Relaxed point defects in SnS (Cmcm)

Each is one defect in a periodic cell, named by the atoms that it adds and removes. Nearby atoms may have rearranged, and its site needn't be the most stable one. Unless it was free, the lattice is the bulk crystal's, which may come from another functional.

One interstitial Ca atom (CaS24Sn24, charge +2), loosely relaxed in r2SCAN+rVV10:
49
Lattice="0 -11.5654 0 -6.0932 -5.7827 8.126 -6.0932 -5.7827 -8.126" pbc="T T T"
Sn -6.421 -15.978 -7.142
S -6.024 -13.419 -7.063
Sn -3.925 -13.137 -5.168
Sn -5.811 -7.066 -5.151
S -8.223 -15.526 -5.145
Sn -7.891 -12.97 -5.087
S -6.224 -9.638 -5.116
S -4.144 -4.101 -5.124
S -8.093 -19.136 -3.077
Sn -6.527 -15.99 -3.074
S -6.103 -13.452 -3.077
Sn -8.284 -10.142 -3.071
Sn -4.717 -9.981 -3.077
S -4.076 -7.531 -3.071
Sn -2.529 -4.734 -3.078
Sn -7.884 -12.965 -1.055
S -10.164 -9.68 -1.088
Sn -9.782 -18.665 -1.011
S -8.222 -15.521 -1.008
Sn -3.914 -13.136 -0.982
S -6.224 -9.646 -1.033
Sn -1.736 -7.198 -1.012
Sn -5.818 -7.073 -0.996
S -4.149 -4.098 -1.026
S -2.111 -9.687 -0.917
S -10.193 -13.368 0.928
S -6.028 -13.421 0.914
Sn -2.23 -4.438 0.873
S -8.146 -19.221 1.016
Sn -6.426 -15.98 0.995
Sn -10.399 -15.939 1.005
S -2.048 -13.446 0.957
Sn -4.3 -10.158 0.972
S -4.106 -7.582 1.046
Sn -8.311 -10.213 1.102
S -8.207 -15.462 2.898
S -6.148 -9.784 2.945
Sn -7.822 -12.975 2.983
Sn -3.686 -12.885 2.987
Sn -5.845 -7.242 3.035
S -4.074 -3.899 3.066
Ca -8.157 -17.123 5.048
S -4.067 -7.659 5.045
Sn -5.685 -15.572 5.054
S -6.084 -13.122 5.051
Sn -4.422 -10.215 5.05
S -8.07 -8.091 5.053
Sn -5.841 -7.242 7.067
S -6.145 -9.783 7.157

One interstitial Ca atom (CaS24Sn24), loosely relaxed in r2SCAN+rVV10:
49
Lattice="0 -11.5654 0 -6.0932 -5.7827 8.126 -6.0932 -5.7827 -8.126" pbc="T T T"
Sn -6.216 -15.962 -7.012
S -6.059 -13.339 -6.931
S -6.236 -9.522 -5.384
Sn -3.932 -12.956 -5.209
Sn -7.981 -12.991 -5.075
S -8.19 -15.54 -5.035
Sn -5.51 -7.106 -4.991
S -4.063 -3.91 -4.939
Ca -2.739 -10.672 -3.05
S -3.855 -7.928 -3.051
S -8.134 -7.841 -3.051
Sn -6.346 -15.999 -3.049
S -6.208 -13.433 -3.046
Sn -5.819 -10.692 -3.032
Sn -8.726 -10.401 -3.016
S -4.057 -3.912 -1.153
S -8.197 -15.538 -1.064
Sn -5.503 -7.095 -1.1
Sn -9.713 -18.643 -1.043
Sn -7.983 -12.991 -1.016
Sn -1.603 -7.187 -1.036
Sn -3.927 -12.959 -0.879
S -10.236 -21.136 -0.659
S -1.927 -9.68 -0.722
S -6.234 -9.508 -0.69
S -6.067 -13.328 0.822
Sn -6.216 -15.955 0.908
S -2.043 -13.321 0.893
Sn -2.181 -4.347 0.935
Sn -10.31 -15.886 1.023
S -10.049 -13.321 1.002
Sn -4.214 -10.104 1.008
S -3.947 -7.536 1.024
Sn -8.278 -10.128 1.104
S -8.136 -19.099 1.154
S -8.028 -15.46 2.743
S -4.18 -15.339 2.676
S -6.076 -9.712 3.035
Sn -7.701 -12.966 3.076
Sn -3.628 -12.853 3.08
Sn -5.882 -7.172 3.064
Sn -5.552 -15.965 5.03
S -7.939 -19.076 5.07
S -5.915 -13.444 5.078
Sn -4.26 -10.194 5.079
Sn -8.271 -10.081 5.08
S -4.082 -7.663 5.075
S -6.088 -9.706 7.122
Sn -5.876 -7.164 7.09

One interstitial Ca atom (CaS24Sn24, charge +1, atomic moments summing to 0.6 μB), loosely relaxed in r2SCAN+rVV10:
49
Lattice="0 -11.5654 0 -6.0932 -5.7827 8.126 -6.0932 -5.7827 -8.126" pbc="T T T"
Sn -6.248 -15.98 -7.024
S -6.016 -13.37 -6.983
S -6.251 -9.536 -5.377
Sn -3.934 -12.984 -5.219
S -8.157 -15.57 -5.057
Sn -7.951 -13.02 -5.094
Sn -5.515 -7.116 -4.975
S -4.076 -3.932 -4.958
Sn -6.318 -16.013 -3.049
S -6.204 -13.435 -3.048
Ca -2.744 -10.75 -3.047
Sn -5.755 -10.696 -3.047
Sn -8.683 -10.333 -3.049
S -3.888 -7.983 -3.048
S -8.066 -7.788 -3.05
Sn -9.694 -18.625 -1.052
Sn -5.516 -7.113 -1.115
S -4.072 -3.932 -1.135
S -8.158 -15.567 -1.034
Sn -7.95 -13.018 -0.998
Sn -1.647 -7.15 -1.013
S -10.213 -21.166 -0.857
Sn -3.93 -12.986 -0.875
S -1.907 -9.66 -0.774
S -6.253 -9.534 -0.715
Sn -6.248 -15.981 0.93
S -6.016 -13.369 0.885
S -2.053 -13.325 0.912
Sn -2.175 -4.34 0.937
Sn -10.333 -15.901 1.011
S -10.059 -13.349 0.996
Sn -4.24 -10.116 1.015
S -3.962 -7.564 1.032
S -8.149 -19.11 1.12
Sn -8.269 -10.125 1.094
S -8.004 -15.445 2.803
S -4.121 -15.381 2.886
Sn -7.74 -12.936 3.049
S -6.085 -9.7 3.023
Sn -3.603 -12.841 3.086
Sn -5.864 -7.153 3.059
Sn -5.747 -15.776 5.079
S -5.969 -13.278 5.078
Sn -8.311 -10.105 5.077
Sn -4.27 -10.144 5.077
S -7.95 -7.554 5.071
S -4.048 -7.596 5.077
S -6.09 -9.699 7.131
Sn -5.862 -7.152 7.103
